Relaxed surfaces of YCo2B2C (I4/mmm)

Miller indices refer to the conventional cell with roughly a = 3.5 Å, c = 10.2 Å. A slab's termination, or an adsorbate's site, needn't be the most stable one. Unless it was free, the lattice is the bulk crystal's, which may come from another functional.

A (112) slab (10 B, 5 C, 10 Co and 5 Y atoms), relaxed in PBEsol:
30
Lattice="4.9351 0 0 0 5.6949 0 0 0 25.5003" pbc="T T F"
B 0 3.129 7.922
C 0 4.556 8.181
Y 2.468 4.534 8.302
Co 1.272 1.68 8.366
Co 3.663 1.68 8.366
B 0 0.169 8.923
B 2.468 2.21 9.893
Co 1.226 0.67 10.512
Co 3.709 0.67 10.512
Y 0 3.547 10.55
C 2.468 3.57 10.516
B 2.468 4.911 11.198
B 0 1.129 12.09
C 0 2.487 12.75
Y 2.468 2.487 12.75
Co 1.228 5.335 12.75
Co 3.707 5.335 12.75
B 0 3.846 13.411
B 2.468 0.064 14.303
Y 0 1.428 14.95
C 2.468 1.405 14.984
Co 1.226 4.305 14.989
Co 3.709 4.305 14.989
B 2.468 2.765 15.607
B 0 4.805 16.577
Co 1.272 3.295 17.135
Co 3.663 3.295 17.135
Y 2.468 0.441 17.199
C 0 0.419 17.32
B 0 1.845 17.579

A (110) slab (20 B, 10 C, 20 Co and 10 Y atoms), relaxed in PBEsol:
60
Lattice="4.9351 0 0 0 10.2651 0 0 0 27.6377" pbc="T T F"
Co 1.234 2.566 7.845
Co 3.701 2.566 7.845
C 0 5.23 8.748
C 2.468 10.168 8.748
B 2.468 1.39 8.907
B 0 3.743 8.907
Y 2.468 5.145 8.884
Y 0 10.252 8.884
B 0 6.64 9.102
B 2.468 8.758 9.102
Co 1.234 2.566 10.128
Co 3.701 2.566 10.128
Co 1.234 7.699 10.15
Co 3.701 7.699 10.15
C 0 0.004 11.308
C 2.468 5.129 11.308
Y 2.468 0.047 11.359
B 0 1.509 11.364
B 2.468 3.623 11.364
Y 0 5.085 11.359
B 2.468 6.63 11.372
B 0 8.767 11.372
Co 1.234 2.566 12.586
Co 3.701 2.566 12.586
Co 1.234 7.699 12.601
Co 3.701 7.699 12.601
Y 0 0 13.819
C 2.468 0 13.819
B 2.468 1.507 13.82
B 0 3.626 13.82
C 0 5.133 13.819
Y 2.468 5.133 13.819
B 0 6.639 13.818
B 2.468 8.759 13.818
Co 1.234 2.566 15.037
Co 3.701 2.566 15.037
Co 1.234 7.699 15.052
Co 3.701 7.699 15.052
B 0 1.498 16.265
B 2.468 3.635 16.265
C 2.468 5.136 16.33
Y 0 5.18 16.279
B 2.468 6.642 16.273
B 0 8.756 16.273
Y 2.468 10.218 16.279
C 0 10.261 16.33
Co 1.234 2.566 17.488
Co 3.701 2.566 17.488
Co 1.234 7.699 17.51
Co 3.701 7.699 17.51
B 2.468 1.507 18.536
B 0 3.625 18.536
B 0 6.522 18.73
B 2.468 8.875 18.73
Y 0 0.013 18.754
Y 2.468 5.12 18.754
C 2.468 0.098 18.89
C 0 5.035 18.89
Co 1.234 7.699 19.793
Co 3.701 7.699 19.793

A (001) slab (6 B, 3 C, 6 Co and 3 Y atoms), relaxed in PBEsol with the first 6 atoms held:
18
Lattice="3.4896 0 0 0 3.4896 0 0 0 29.1919" pbc="T T F"
B 1.745 1.745 12.783
Co 1.745 0 13.843
Co 0 1.745 13.843
B 0 0 14.904
C 0 0 16.409
Y 1.745 1.745 16.409
B 0 0 7.998
Co 1.745 0 8.697
Co 0 1.745 8.697
B 1.745 1.745 9.762
Y 0 0 11.265
C 1.745 1.745 11.278
B 0 0 17.907
Co 1.745 0 18.987
Co 0 1.745 18.987
B 1.745 1.745 20.096
Y 0 0 21.481
C 1.745 1.745 21.619

A (101) slab (20 B, 10 C, 20 Co and 10 Y atoms), relaxed in PBEsol:
60
Lattice="5.6949 0 0 2.1383 6.6436 0 0 0 31.8197" pbc="T T F"
Y 2.417 6.533 7.863
Co 2.867 0.853 8.613
Co 4.035 4.259 8.637
B 4.306 2.25 8.967
B 5.454 5.61 8.967
C 5.685 1.807 9.19
C 6.824 5.156 9.219
B 1.316 1.395 9.793
B 2.453 4.713 9.778
Co 2.806 2.751 10.136
Co 3.911 6.082 10.19
Y 5.742 3.647 10.887
Y 4.64 0.342 10.985
Co 1.754 1.272 11.79
Co 2.833 4.584 11.791
B 3.263 2.614 12.116
B 4.313 5.946 12.181
C 4.623 2.189 12.592
C 5.684 5.489 12.588
B 5.967 1.749 13.106
B 7.038 5.062 13.093
Co 1.772 3.095 13.438
Co 2.828 6.422 13.449
Y 4.622 4.01 14.243
Y 3.547 0.692 14.256
Co 0.709 1.607 15.086
Co 1.775 4.926 15.081
B 2.201 2.958 15.428
B 3.266 6.28 15.438
C 3.557 2.521 15.91
C 4.626 5.843 15.91
B 4.913 2.084 16.391
B 5.985 5.406 16.382
Co 5.338 0.117 16.738
Co 6.404 3.436 16.733
Y 2.491 1.033 17.577
Y 3.566 4.35 17.564
Co 5.341 1.947 18.382
Co 6.423 5.264 18.371
B 1.146 3.293 18.714
B 2.214 6.624 18.727
C 2.49 2.853 19.227
C 3.568 6.197 19.232
B 4.938 5.74 19.639
B 3.85 2.428 19.703
Co 4.28 0.458 20.029
Co 5.36 3.771 20.03
Y 2.473 4.701 20.834
Y 1.371 1.396 20.933
Co 5.34 5.604 21.63
Co 4.307 2.291 21.684
B 4.66 0.329 22.042
B 5.797 3.647 22.027
C 1.428 3.236 22.63
C 2.428 6.53 22.601
B 2.807 2.792 22.852
B 3.798 6.076 22.853
Co 3.078 0.784 23.183
Co 4.247 4.19 23.207
Y 6.834 5.153 23.957
